Relaxed structures from a DFT study of interstitial H near the interface of amorphous Al2O3 on amorphous SiO2

They can include metastable forms and reference structures, such as a clean host or a free molecule. Learned potentials proposed many of the starting structures, and made any amorphous part.

A periodic cell (Al52HO148Si35, net moment 1 μB), relaxed in HSE06:
236
Lattice="11 0 0 0 11 0 0 0 24.3453" pbc="T T T"
Al 5.34 0.954 0.134
Al 2.542 2.938 0.138
Al 2.326 8.338 0.075
O 1.068 1.993 0.346
O 2.607 6.4 0.327
Si 7.113 7.394 0.259
Si 8.93 5.163 0.43
O 4.133 8.661 0.357
O 4.088 2.148 0.522
Al 6.053 4.754 0.523
O 2.355 10.294 0.606
Al 0.881 0.244 0.749
Al 10.532 2.82 0.855
O 6.027 6.487 1.123
O 9.461 1.549 1.198
O 7.691 4.349 1.159
Al 9.837 7.775 1.258
O 8.069 8.275 1.275
Al 3.789 9.985 1.614
O 5.116 0.152 1.739
O 9.594 6.038 1.659
O 2.635 3.702 1.77
O 1.855 8.07 1.788
O 5.443 4.098 2.024
Al 2.307 6.387 2.066
Al 4.171 2.951 2.186
O 10.935 3.56 2.405
O 0.599 10.914 2.509
Al 8.497 1.262 2.564
O 10.484 8.57 2.625
Al 7.383 9.084 2.835
O 7.481 10.829 2.772
Al 5.416 6.732 2.884
O 5.789 8.417 2.917
Al 1.222 9.259 2.921
Al 7.127 4.102 2.99
Al 10.308 5.134 3.034
O 7.07 2.263 3.082
O 1.182 5.531 3.075
Al 5.912 0.848 3.247
Al 1.53 3.686 3.214
O 3.674 6.441 3.218
O 3.045 9.919 3.205
O 4.414 1.986 3.631
O 8.748 4.371 3.706
Al 0.299 0.911 3.933
O 1.649 2.011 3.925
O 6.342 5.585 3.918
O 9.576 1.371 3.976
O 8.355 8.404 4.105
O 10.115 6.286 4.332
Al 10.164 8.012 4.349
O 2.802 4.058 4.433
O 0.947 8.569 4.541
Al 3.851 10.303 4.703
O 5.542 10.831 4.681
Al 3.017 5.747 4.803
Al 3.162 2.34 5.004
Al 9.388 2.396 5.41
O 10.851 3.343 5.407
Al 9.101 5.203 5.361
O 0.234 10.916 5.457
O 2.989 0.547 5.625
O 3.542 8.818 5.63
O 4.391 5.718 5.841
Al 6.198 5.945 5.757
Al 7.867 8.225 5.814
O 7.969 6.396 6.01
Al 1.86 8.336 5.983
O 8.361 3.661 6.079
O 1.984 6.596 6.136
O 7.96 10.052 6.12
Al 6.49 0.04 6.23
O 6.084 7.739 6.161
O 9.811 8.352 6.193
Al 9.675 10.451 6.441
Al 1.578 0.161 6.594
O 6.548 1.677 6.608
O 9.485 1.255 6.736
O 3.516 2.97 6.704
O 10.278 5.496 6.73
Al 4.715 8.534 6.898
Al 10.959 3.941 7.026
O 6.085 4.599 7.021
Al 7.094 3.176 7.164
Al 4.33 4.555 7.283
O 5.585 10.006 7.266
O 1.674 9.525 7.361
Al 9.806 6.925 7.625
O 1.253 1.467 7.707
O 1.53 4.241 7.682
Al 1.832 5.95 7.854
O 10.098 10.5 8.18
Al 10.494 1.328 8.332
Al 2.498 2.818 8.253
O 3.533 5.878 8.343
O 10.113 3.123 8.377
O 0.456 6.972 8.462
O 8.744 8.13 8.519
O 3.983 8.757 8.528
O 8.705 5.711 8.754
O 7.346 3.312 8.963
O 4.245 3.629 8.99
Al 2.418 9.392 9.023
Al 5.69 9.613 9.008
Al 8.914 9.725 9.22
Al 8.965 4.062 9.344
O 7.299 10.394 9.331
Al 7.731 7.01 9.413
O 6.207 7.923 9.628
O 5.036 0.117 9.73
Al 5.822 3.657 9.848
O 1.921 2.729 9.946
O 2.41 10.862 9.98
Al 3.711 5.335 10.132
O 10.818 1.045 10.172
O 1.749 5.452 10.169
Al 0.677 6.879 10.24
O 1.89 8.21 10.309
O 5.608 5.297 10.404
Al 6.648 0.646 10.525
Al 1.563 1.242 10.819
O 9.514 9.878 10.822
O 8.274 1.225 10.916
O 9.748 4.159 10.896
O 5.909 2.415 11.119
O 7.771 6.745 11.139
O 3.995 6.867 11.129
Al 4.006 10.829 11.121
Si 9.636 0.422 11.193
Al 5.851 6.973 11.228
O 10.312 7.252 11.171
Al 1.515 3.958 11.28
Si 2.923 7.979 11.624
O 3.313 4.154 11.692
O 3.679 9.319 11.879
O 5.789 10.926 11.952
O 3.064 0.973 12.082
Si 9.051 7.077 12.137
O 0.928 2.365 12.197
O 7.578 3.986 12.268
Si 9.16 4.294 12.397
Si 6.421 2.965 12.616
O 0.898 4.957 12.601
O 10.165 0.626 12.704
O 1.988 7.374 12.773
O 6.02 7.767 12.791
O 9.253 5.76 13.045
O 8.589 8.268 13.117
Si 10.768 2.003 13.313
O 5.294 3.866 13.345
Si 3.691 4.026 13.288
O 9.729 3.203 13.412
Si 6.079 0.246 13.511
O 6.84 1.691 13.523
Si 1.632 5.984 13.568
Si 3.228 1.103 13.714
Si 7.099 8.42 13.783
O 3.101 2.688 14.008
O 3.058 5.309 14.05
O 6.888 10.017 14.118
O 4.641 0.499 14.198
O 2.124 0.209 14.464
O 0.673 6.411 14.773
O 0.127 1.715 14.852
O 7.105 7.725 15.24
Si 1.055 0.636 15.603
Si 10.988 6.527 16.211
O 0.274 10.375 16.192
O 9.805 5.445 16.456
O 10.359 8 16.453
O 1.825 1.355 16.799
Si 6.885 7.838 16.825
O 5.389 7.308 17.142
O 1.153 6.284 17.289
Si 10.71 9.333 17.29
O 7.118 9.405 17.299
O 8.172 1.175 17.606
O 7.774 6.707 17.567
O 1.784 3.767 17.709
Si 8.838 5.517 17.763
O 3.231 8.376 17.901
O 8.206 4.005 17.957
Si 1.899 2.229 18.127
O 9.463 9.971 18.071
Si 7.98 10.577 18.077
Si 4.25 7.16 18.242
Si 1.881 5.267 18.281
O 3.43 5.749 18.309
O 0.732 8.954 18.47
Si 8.019 2.51 18.587
O 3.324 1.947 18.836
O 9.739 6.068 19.001
Si 2.226 8.955 19.021
O 0.771 1.736 19.202
O 6.53 2.273 19.216
O 2.601 10.466 19.362
O 7.286 10.757 19.541
O 1.105 5.245 19.715
O 4.846 7.339 19.755
Si 3.335 0.763 19.94
O 9.055 2.42 19.854
Si 6.338 0.94 20.14
O 4.84 0.383 20.227
Si 10.659 5.737 20.292
O 2.417 7.99 20.315
Si 0.812 1.414 20.805
Si 3.795 7.45 20.992
O 9.71 4.693 21.072
O 2.397 1.261 21.192
Si 9.579 3.123 21.23
O 10.976 0.13 21.276
O 10.971 6.816 21.419
O 6.629 1.336 21.649
O 0.088 2.63 21.576
O 3.638 6.047 21.766
O 4.329 8.545 22.043
O 9.941 8.986 22.11
Si 4.038 4.574 22.35
O 8.578 2.805 22.453
Si 10.117 10.524 22.525
Si 0.016 7.884 22.618
O 8.669 0.203 22.706
Si 7.712 1.487 22.818
O 1.526 8.36 22.909
O 2.737 4.082 23.22
O 5.317 4.669 23.354
Si 5.013 9.104 23.361
O 5.067 10.679 23.375
O 6.45 8.366 23.546
O 8.034 6.238 23.902
O 10.841 10.563 23.945
H 2.523 5.675 24.034
O 10.498 7.422 24.082
O 6.877 1.668 24.183
O 10.032 4.185 24.224

A periodic cell (Al52HO148Si35, charge -1), relaxed in HSE06:
236
Lattice="11 0 0 0 11 0 0 0 24.3453" pbc="T T T"
Al 2.421 8.221 0.106
Al 5.286 1.048 0.201
O 2.901 6.351 0.176
Si 7.102 7.422 0.227
Al 2.542 2.987 0.251
Si 8.826 5.153 0.418
O 4.195 8.695 0.351
O 1.099 2 0.464
Al 5.941 4.796 0.619
O 4.058 2.222 0.717
O 2.357 10.242 0.656
Al 0.919 0.24 0.778
Al 10.568 2.863 0.915
O 7.594 4.31 1.111
O 9.481 1.597 1.228
O 6.053 6.54 1.151
Al 9.815 7.732 1.237
O 8.063 8.322 1.228
H 0.643 5.796 1.496
Al 3.827 9.974 1.614
O 5.171 0.105 1.723
O 9.356 6.059 1.679
O 2.586 3.921 1.797
O 1.93 7.922 1.776
Al 2.207 6.107 1.959
O 5.441 4.135 2.151
Al 4.073 3.154 2.513
O 0.014 3.608 2.462
O 0.635 10.869 2.528
Al 8.527 1.274 2.586
O 10.528 8.537 2.563
Al 7.396 9.091 2.808
Al 1.293 9.175 2.844
O 7.525 10.833 2.761
Al 10.428 5.238 2.905
Al 5.413 6.749 2.879
Al 7.162 4.104 2.989
O 5.805 8.434 2.963
O 7.104 2.259 3.111
O 3.704 6.366 3.088
Al 5.949 0.818 3.223
O 3.083 9.869 3.197
Al 1.549 3.647 3.361
O 4.465 1.821 3.636
O 1.45 5.428 3.639
O 8.805 4.358 3.662
Al 0.342 0.85 3.949
O 6.399 5.629 3.921
O 9.628 1.343 3.983
O 1.696 1.97 3.989
O 8.394 8.445 4.083
O 3.236 3.85 4.192
O 10.129 6.322 4.241
Al 10.196 8.041 4.302
O 0.967 8.582 4.506
Al 2.998 5.652 4.626
Al 3.916 10.247 4.674
O 5.607 10.774 4.675
Al 3.283 2.207 5.013
Al 9.118 5.219 5.264
Al 9.44 2.387 5.396
O 10.94 3.269 5.43
O 0.262 10.892 5.485
O 3.054 0.471 5.65
O 3.573 8.786 5.616
Al 6.189 5.941 5.718
O 4.352 5.68 5.766
Al 7.882 8.214 5.779
Al 1.888 8.305 5.935
O 8.4 3.655 6.046
O 7.996 6.395 5.982
O 2.003 6.593 6.145
O 7.979 10.03 6.144
Al 6.512 0.023 6.224
O 6.098 7.713 6.177
O 9.836 8.344 6.173
Al 9.698 10.427 6.436
Al 1.618 0.123 6.6
O 6.543 1.666 6.608
O 9.491 1.238 6.73
O 3.493 2.959 6.675
O 10.294 5.49 6.655
Al 4.725 8.514 6.893
Al 10.969 3.948 7.01
O 6.079 4.589 6.978
Al 7.112 3.175 7.114
Al 4.316 4.556 7.221
O 5.597 9.989 7.26
O 1.699 9.484 7.35
Al 9.813 6.912 7.563
O 1.282 1.432 7.714
O 1.533 4.241 7.688
Al 1.844 5.957 7.801
Al 2.498 2.811 8.237
O 10.118 10.486 8.178
Al 10.51 1.315 8.304
O 3.541 5.866 8.325
O 10.132 3.114 8.361
O 0.444 6.926 8.455
O 8.771 8.112 8.508
O 4.005 8.74 8.535
O 8.715 5.691 8.718
O 7.353 3.302 8.926
O 4.243 3.614 8.96
Al 2.429 9.362 9.005
Al 5.702 9.594 8.993
Al 8.927 9.707 9.203
Al 8.971 4.048 9.311
O 7.311 10.376 9.326
Al 7.755 6.992 9.388
O 6.229 7.902 9.614
O 5.043 0.099 9.716
Al 5.825 3.639 9.804
O 1.934 2.713 9.938
O 2.414 10.832 9.972
Al 3.716 5.316 10.1
O 10.82 1.033 10.16
O 1.763 5.435 10.191
Al 0.676 6.849 10.219
O 1.893 8.182 10.293
O 5.617 5.273 10.38
Al 6.654 0.628 10.507
Al 1.567 1.222 10.794
O 9.517 9.86 10.813
O 8.277 1.208 10.915
O 9.744 4.15 10.87
O 5.915 2.401 11.089
O 7.791 6.727 11.12
O 4.008 6.845 11.105
Al 4.005 10.803 11.101
Si 9.642 0.405 11.179
Al 5.863 6.949 11.196
O 10.334 7.236 11.187
Al 1.536 3.941 11.275
Si 2.931 7.95 11.601
O 3.33 4.129 11.685
O 3.681 9.294 11.865
O 5.791 10.908 11.935
O 3.072 0.95 12.071
Si 9.06 7.054 12.132
O 0.938 2.345 12.179
O 7.575 3.975 12.246
Si 9.157 4.274 12.369
Si 6.424 2.947 12.587
O 0.912 4.918 12.615
O 10.178 0.604 12.691
O 2.008 7.346 12.762
O 6.022 7.743 12.764
O 9.258 5.732 13.035
O 8.583 8.224 13.137
Si 10.775 1.99 13.287
O 5.306 3.843 13.336
Si 3.703 4.008 13.278
O 9.721 3.175 13.378
Si 6.085 0.229 13.489
O 6.844 1.675 13.498
Si 1.647 5.962 13.563
Si 3.238 1.086 13.699
Si 7.082 8.394 13.775
O 3.114 2.669 13.999
O 3.075 5.289 14.047
O 6.895 9.999 14.094
O 4.65 0.479 14.187
O 2.133 0.202 14.462
O 0.142 1.729 14.828
O 0.692 6.405 14.768
O 7.015 7.719 15.242
Si 1.06 0.651 15.589
Si 10.992 6.542 16.197
O 0.254 10.4 16.162
O 9.809 5.461 16.442
O 10.36 8.018 16.415
O 1.823 1.371 16.787
Si 6.855 7.85 16.836
O 5.389 7.308 17.25
O 1.143 6.319 17.292
O 7.092 9.428 17.272
Si 10.693 9.355 17.256
O 7.79 6.737 17.542
O 8.161 1.2 17.588
O 1.72 3.792 17.669
Si 8.839 5.536 17.748
O 8.193 4.029 17.929
O 3.206 8.353 17.931
O 9.436 9.983 18.028
Si 1.869 2.262 18.108
Si 7.958 10.6 18.051
Si 1.852 5.277 18.275
O 3.409 5.725 18.304
Si 4.215 7.142 18.313
O 0.714 9 18.438
Si 8.01 2.536 18.573
O 3.299 2.026 18.827
O 9.73 6.081 18.99
Si 2.203 9.015 19.003
O 0.743 1.764 19.177
O 6.52 2.297 19.197
O 2.61 10.537 19.239
O 7.261 10.774 19.51
O 1.085 5.259 19.708
O 9.043 2.461 19.837
Si 3.316 0.811 19.901
O 4.726 7.3 19.854
Si 6.327 0.964 20.123
O 4.82 0.43 20.194
Si 10.644 5.763 20.294
O 2.345 8.138 20.355
Si 0.784 1.446 20.785
O 9.686 4.727 21.073
Si 3.675 7.544 21.079
O 10.924 0.175 21.24
O 2.367 1.256 21.156
Si 9.56 3.155 21.226
O 10.964 6.863 21.39
O 6.64 1.335 21.625
O 0.074 2.668 21.553
O 3.398 6.198 21.908
O 4.309 8.663 22.045
O 9.973 9.029 22.119
O 8.554 2.828 22.436
Si 10.118 10.57 22.531
Si 0.006 7.889 22.636
O 8.661 0.232 22.74
Si 7.689 1.51 22.826
O 1.52 8.309 22.989
O 2.521 4.053 23.266
Si 3.438 5.367 23.302
Si 5.032 9.2 23.361
O 5.048 10.777 23.395
O 6.452 8.413 23.509
O 4.963 4.892 23.593
O 7.957 6.224 23.85
O 10.886 10.649 23.917
O 10.399 7.383 24.036
O 6.828 1.732 24.163
O 9.979 4.192 24.284

A periodic cell (Al52HO148Si35, charge -1), relaxed in HSE06:
236
Lattice="11 0 0 0 11 0 0 0 24.3453" pbc="T T T"
Al 5.326 1.047 0.139
Al 2.537 2.934 0.228
Si 9.143 4.964 0.187
O 2.809 6.324 0.229
Al 2.283 8.267 0.155
Si 6.831 7.652 0.341
Al 6.158 5.192 0.396
O 4.024 8.793 0.367
O 1.203 1.866 0.593
O 4.149 2.277 0.575
Al 0.628 0.175 0.844
O 2.075 10.125 0.78
O 7.758 4.453 0.972
Al 10.666 2.632 1.055
Al 9.726 7.699 1.239
O 9.706 1.234 1.313
O 5.798 6.781 1.325
O 9.745 5.927 1.45
O 7.989 8.224 1.394
Al 3.658 10.109 1.588
O 5.061 0.19 1.727
O 2.704 3.843 1.831
O 1.842 7.84 1.813
O 5.586 4.279 1.949
Al 2.405 6.171 1.997
Al 4.312 3.155 2.164
Al 8.545 1.164 2.591
O 10.939 3.449 2.563
O 10.48 8.481 2.566
O 0.529 10.819 2.633
Al 7.19 4.139 2.826
Al 1.239 9.162 2.841
O 7.451 10.807 2.797
O 7.136 2.267 2.927
Al 10.34 5.13 2.946
Al 7.361 9.066 2.942
O 1.181 5.467 3.046
Al 5.395 6.788 3.058
Al 5.916 0.899 3.207
O 3.048 9.876 3.203
Al 1.556 3.656 3.282
O 3.665 6.38 3.281
O 5.787 8.46 3.294
O 4.5 2.131 3.606
O 8.759 4.401 3.627
O 1.725 1.952 3.915
Al 0.326 0.889 3.996
O 9.563 1.306 4.042
O 6.383 5.607 3.993
O 8.415 8.424 4.159
O 10.115 6.272 4.27
Al 10.194 7.997 4.314
O 2.76 4.046 4.543
O 0.952 8.554 4.514
Al 3.905 10.245 4.674
O 5.547 10.917 4.678
Al 3.027 5.734 4.845
Al 3.221 2.318 4.997
Al 9.1 5.192 5.29
Al 9.407 2.319 5.472
O 10.92 3.165 5.469
O 0.259 10.905 5.525
O 3.045 0.51 5.614
O 3.57 8.778 5.625
Al 6.235 5.927 5.794
O 4.412 5.707 5.881
Al 7.903 8.21 5.853
O 8.389 3.639 6.038
Al 1.868 8.331 5.952
O 8.033 6.384 6.057
O 1.992 6.594 6.148
Al 6.506 0.036 6.222
O 9.86 8.327 6.21
O 7.976 10.028 6.168
O 6.135 7.699 6.27
Al 9.711 10.396 6.475
Al 1.64 0.144 6.6
O 6.591 1.665 6.63
O 3.568 2.927 6.73
O 10.313 5.439 6.668
O 9.468 1.198 6.811
Al 4.731 8.509 6.903
Al 10.994 3.897 7.019
O 6.117 4.585 7.061
Al 7.137 3.168 7.158
O 5.58 10.004 7.25
Al 4.354 4.532 7.296
O 1.717 9.498 7.357
Al 9.806 6.868 7.57
O 1.298 1.426 7.739
O 1.559 4.216 7.687
Al 1.843 5.929 7.841
O 10.149 10.444 8.214
Al 10.527 1.284 8.343
Al 2.523 2.79 8.256
O 10.154 3.092 8.387
O 3.536 5.856 8.358
O 0.446 6.91 8.459
O 8.765 8.09 8.512
O 4.015 8.737 8.543
O 8.735 5.671 8.747
O 7.385 3.284 8.967
O 4.266 3.62 9.014
Al 2.442 9.366 9.014
Al 5.715 9.595 8.989
Al 8.936 9.68 9.223
Al 9.004 4.029 9.342
O 7.324 10.367 9.326
Al 7.754 6.972 9.4
O 6.236 7.902 9.626
O 5.061 0.096 9.724
Al 5.858 3.643 9.84
O 1.945 2.708 9.955
O 2.432 10.833 9.982
Al 3.727 5.303 10.13
O 10.837 1.009 10.188
O 1.756 5.427 10.198
Al 0.678 6.848 10.229
O 1.9 8.179 10.293
O 5.639 5.278 10.405
Al 6.67 0.62 10.515
Al 1.584 1.217 10.816
O 9.513 9.842 10.837
O 8.292 1.196 10.925
O 9.781 4.138 10.899
O 5.928 2.395 11.112
O 7.799 6.727 11.135
O 4.015 6.842 11.117
Al 4.024 10.801 11.109
Si 9.649 0.386 11.2
Al 5.87 6.956 11.21
O 10.34 7.232 11.2
Al 1.533 3.935 11.29
Si 2.937 7.949 11.604
O 3.334 4.135 11.699
O 3.688 9.292 11.868
O 5.806 10.903 11.946
O 3.094 0.956 12.073
Si 9.067 7.051 12.147
O 0.946 2.333 12.2
O 7.596 3.964 12.252
Si 9.178 4.268 12.392
Si 6.439 2.945 12.606
O 0.92 4.912 12.633
O 10.179 0.592 12.712
O 2.01 7.343 12.759
O 6.027 7.75 12.774
O 9.268 5.728 13.05
O 8.59 8.218 13.155
Si 10.78 1.976 13.307
O 5.319 3.849 13.345
Si 3.715 4.013 13.291
O 9.732 3.168 13.403
Si 6.097 0.227 13.502
O 6.855 1.673 13.518
Si 1.654 5.964 13.571
Si 3.251 1.088 13.702
Si 7.089 8.393 13.789
O 3.129 2.671 14.006
O 3.084 5.295 14.057
O 6.907 9.998 14.109
O 4.66 0.477 14.194
O 2.138 0.199 14.444
O 0.138 1.706 14.847
O 0.696 6.424 14.765
O 7.01 7.712 15.251
Si 1.089 0.648 15.594
Si 0.007 6.563 16.2
O 0.322 10.395 16.209
O 10.366 8.035 16.423
O 9.84 5.465 16.451
O 1.881 1.407 16.746
Si 6.876 7.851 16.847
O 1.174 6.367 17.282
O 5.412 7.34 17.294
O 7.137 9.426 17.268
Si 10.726 9.353 17.287
O 7.802 6.72 17.534
O 8.167 1.198 17.565
O 1.798 3.851 17.588
Si 8.868 5.539 17.756
O 8.239 4.024 17.948
Si 1.936 2.328 18.046
O 3.247 8.399 17.993
O 9.474 10.004 18.044
Si 7.989 10.603 18.048
Si 1.882 5.314 18.252
O 3.432 5.763 18.314
Si 4.241 7.172 18.359
O 0.732 8.962 18.471
Si 8.03 2.523 18.565
O 3.362 2.058 18.761
O 9.758 6.125 18.982
Si 2.216 9.052 19.046
O 0.794 1.903 19.122
O 6.538 2.298 19.191
O 2.559 10.6 19.223
O 7.288 10.778 19.505
O 1.098 5.258 19.677
Si 3.339 0.854 19.847
O 9.055 2.386 19.827
O 4.734 7.282 19.907
O 4.829 0.397 20.111
Si 6.329 0.953 20.098
Si 10.655 5.741 20.28
O 2.388 8.213 20.419
Si 0.837 1.516 20.711
O 0.021 0.186 21.047
O 9.67 4.676 20.975
O 2.42 1.36 21.098
Si 3.692 7.544 21.134
Si 9.556 3.116 21.203
O 10.963 6.76 21.458
O 6.57 1.305 21.626
O 0.068 2.649 21.552
O 10.078 9.05 21.858
O 3.336 6.213 21.958
O 4.42 8.609 22.1
Si 10.192 10.58 22.315
O 8.516 2.818 22.399
O 8.72 0.221 22.479
Si 10.98 7.922 22.582
Si 7.72 1.444 22.741
O 1.503 8.261 22.981
O 2.418 4.056 23.297
Si 3.376 5.348 23.336
H 9.039 5.609 23.256
Si 4.886 9.359 23.416
O 4.661 10.925 23.365
O 4.859 4.866 23.67
O 7.126 6.429 23.746
O 10.918 10.7 23.714
O 6.383 8.981 23.894
O 10.253 7.669 23.988
O 6.957 1.496 24.154
O 10.215 3.818 24.311

A periodic cell (Al52O148Si35), relaxed in r2SCAN:
235
Lattice="11 0 0 0 11 0 0 0 24.3453" pbc="T T T"
Al 2.157 8.881 0.004
Al 5.417 1.051 0.099
Al 2.49 2.863 0.081
O 0.95 2.02 0.238
O 3.016 6.14 0.322
Si 7.05 7.482 0.264
O 3.984 8.929 0.265
O 4.119 2.191 0.445
Si 8.821 5.237 0.417
Al 5.927 4.872 0.597
O 2.2 10.583 0.643
Al 10.5 2.905 0.803
Al 0.514 0.383 0.853
O 7.588 4.408 1.135
O 9.666 1.425 1.223
O 6.001 6.596 1.19
Al 9.823 7.807 1.203
O 8.06 8.367 1.23
O 1.815 8.13 1.587
Al 3.71 10.219 1.571
O 5.132 0.248 1.709
O 2.574 3.549 1.746
O 9.472 6.102 1.657
Al 2.366 6.456 1.893
Al 4.151 2.936 2.144
O 5.38 4.14 2.083
O 10.863 3.58 2.389
Al 8.54 1.277 2.554
O 10.495 8.54 2.592
O 0.515 10.899 2.59
O 1.165 5.579 2.832
Al 7.407 9.122 2.833
O 7.504 10.866 2.756
Al 5.384 6.832 2.934
Al 1.212 9.247 2.871
O 7.101 2.302 3.025
Al 7.097 4.155 2.991
Al 10.296 5.201 2.964
O 5.805 8.5 2.98
Al 1.497 3.723 3.148
Al 5.934 0.897 3.24
O 3.627 6.553 3.209
O 3.027 9.95 3.158
O 4.408 2.012 3.622
O 8.725 4.444 3.677
O 1.621 2.044 3.915
O 6.32 5.645 3.924
Al 0.286 0.931 3.993
O 9.557 1.394 4.001
O 8.385 8.409 4.087
O 10.191 6.28 4.335
Al 10.186 8.011 4.332
O 2.732 4.127 4.399
O 0.966 8.579 4.503
Al 3.853 10.327 4.665
O 5.547 10.863 4.66
Al 3.017 5.803 4.775
Al 3.13 2.386 4.974
Al 9.121 5.207 5.34
O 10.842 3.301 5.447
Al 9.366 2.378 5.461
O 0.228 10.924 5.496
O 2.981 0.567 5.596
O 3.549 8.841 5.598
O 4.386 5.74 5.825
Al 6.203 5.966 5.757
Al 7.873 8.235 5.796
O 7.988 6.41 5.994
Al 1.862 8.363 5.961
O 8.344 3.677 6.061
O 1.977 6.623 6.125
O 7.962 10.057 6.109
Al 6.493 0.056 6.215
O 6.091 7.756 6.161
O 9.829 8.362 6.189
Al 9.682 10.431 6.468
Al 1.596 0.177 6.602
O 6.547 1.701 6.581
O 3.504 3.002 6.671
O 10.28 5.493 6.733
O 9.456 1.237 6.782
Al 4.713 8.556 6.882
Al 10.966 3.943 7.044
O 6.082 4.629 7.029
Al 7.085 3.198 7.162
Al 4.321 4.579 7.268
O 5.583 10.029 7.255
O 1.683 9.533 7.351
Al 9.803 6.928 7.621
O 1.259 1.478 7.717
O 1.535 4.261 7.692
Al 1.828 5.975 7.841
O 10.124 10.481 8.207
Al 2.508 2.833 8.253
O 3.53 5.897 8.343
Al 10.497 1.323 8.354
O 10.116 3.123 8.392
O 0.448 6.987 8.465
O 8.746 8.132 8.527
O 3.985 8.766 8.519
O 8.697 5.707 8.76
O 7.341 3.31 8.964
O 4.238 3.627 8.97
Al 2.417 9.397 9.016
Al 5.7 9.627 8.997
Al 8.926 9.721 9.245
O 7.315 10.41 9.32
Al 8.964 4.059 9.357
Al 7.727 7.011 9.421
O 6.207 7.939 9.638
O 5.046 0.135 9.715
Al 5.81 3.66 9.843
O 1.911 2.746 9.942
O 2.416 10.873 9.966
Al 3.699 5.356 10.138
O 10.823 1.044 10.193
O 1.742 5.472 10.182
Al 0.666 6.896 10.246
O 1.883 8.227 10.312
O 5.601 5.303 10.403
Al 6.66 0.66 10.518
Al 1.574 1.255 10.817
O 8.283 1.247 10.93
O 9.773 4.168 10.903
O 9.5 9.883 10.86
O 5.902 2.416 11.114
O 3.991 6.887 11.131
Al 4.017 10.841 11.107
Si 9.638 0.431 11.223
O 7.766 6.758 11.155
Al 5.846 6.983 11.241
O 10.306 7.268 11.192
Al 1.501 3.972 11.28
Si 2.918 7.999 11.63
O 3.312 4.161 11.684
O 3.673 9.342 11.887
O 5.808 10.917 11.943
O 3.088 1.01 12.051
O 0.933 2.377 12.201
O 7.585 3.988 12.245
Si 9.043 7.088 12.162
Si 9.166 4.301 12.402
Si 6.428 2.966 12.609
O 0.897 4.963 12.616
O 10.171 0.639 12.736
O 1.985 7.389 12.78
O 6.002 7.763 12.817
O 9.252 5.763 13.062
O 8.57 8.257 13.169
Si 10.782 2.025 13.329
O 5.302 3.87 13.34
Si 3.697 4.031 13.281
O 9.725 3.211 13.425
Si 6.081 0.245 13.507
O 6.848 1.691 13.517
Si 1.644 5.992 13.574
Si 3.225 1.113 13.687
Si 7.073 8.412 13.827
O 3.097 2.695 14.006
O 3.078 5.321 14.044
O 6.873 10.017 14.145
O 4.635 0.504 14.182
O 2.098 0.195 14.383
O 0.705 6.413 14.796
O 0.174 1.77 14.869
O 7.035 7.723 15.293
Si 1.064 0.617 15.562
O 0.196 10.39 16.107
Si 0.022 6.492 16.237
O 9.819 5.425 16.448
O 10.412 7.971 16.49
O 1.918 1.233 16.767
Si 6.868 7.8 16.893
O 1.162 6.178 17.325
O 5.424 7.178 17.287
Si 10.707 9.358 17.255
O 7.065 9.377 17.37
O 8.166 1.147 17.597
O 7.844 6.715 17.595
O 1.646 3.615 17.732
Si 8.874 5.492 17.771
O 8.236 3.982 17.946
O 3.154 8.108 17.857
Si 1.882 2.078 18.123
O 9.442 9.936 18.055
Si 7.964 10.557 18.1
Si 1.869 5.114 18.291
O 3.444 5.518 18.295
Si 4.213 6.962 18.303
O 0.779 9.11 18.422
Si 8.049 2.49 18.575
O 3.3 1.931 18.894
Si 2.274 8.922 18.927
O 9.781 5.992 19.028
O 0.774 1.409 19.135
O 2.943 10.36 19.112
O 6.56 2.29 19.215
O 7.321 10.776 19.589
O 1.139 5.139 19.747
O 9.101 2.37 19.835
Si 3.404 0.667 19.907
O 4.676 7.189 19.857
Si 6.399 0.987 20.183
O 4.904 0.46 20.348
Si 10.695 5.634 20.317
O 2.312 8.086 20.318
Si 0.819 1.233 20.767
O 9.731 4.606 21.116
Si 3.639 7.521 21.072
O 2.373 0.925 21.153
Si 9.718 3.02 21.2
O 10.843 0.121 21.396
O 0.279 2.617 21.383
O 0.035 6.72 21.43
O 6.766 1.458 21.659
O 3.356 6.249 22.001
O 4.282 8.715 21.963
O 9.905 8.867 22.089
O 8.921 2.533 22.518
Si 0.016 7.8 22.602
Si 10.028 10.381 22.595
O 8.546 10.973 22.833
Si 7.814 1.407 22.862
O 1.498 8.4 22.869
O 2.547 4.019 23.184
Si 3.471 5.326 23.328
Si 4.961 9.247 23.298
O 5.138 10.816 23.297
O 5.034 4.88 23.515
O 6.336 8.424 23.559
O 7.945 6.319 23.88
O 10.766 10.348 24.035
O 10.515 7.328 24.065
O 7.001 1.7 24.227
O 9.91 4.243 24.214
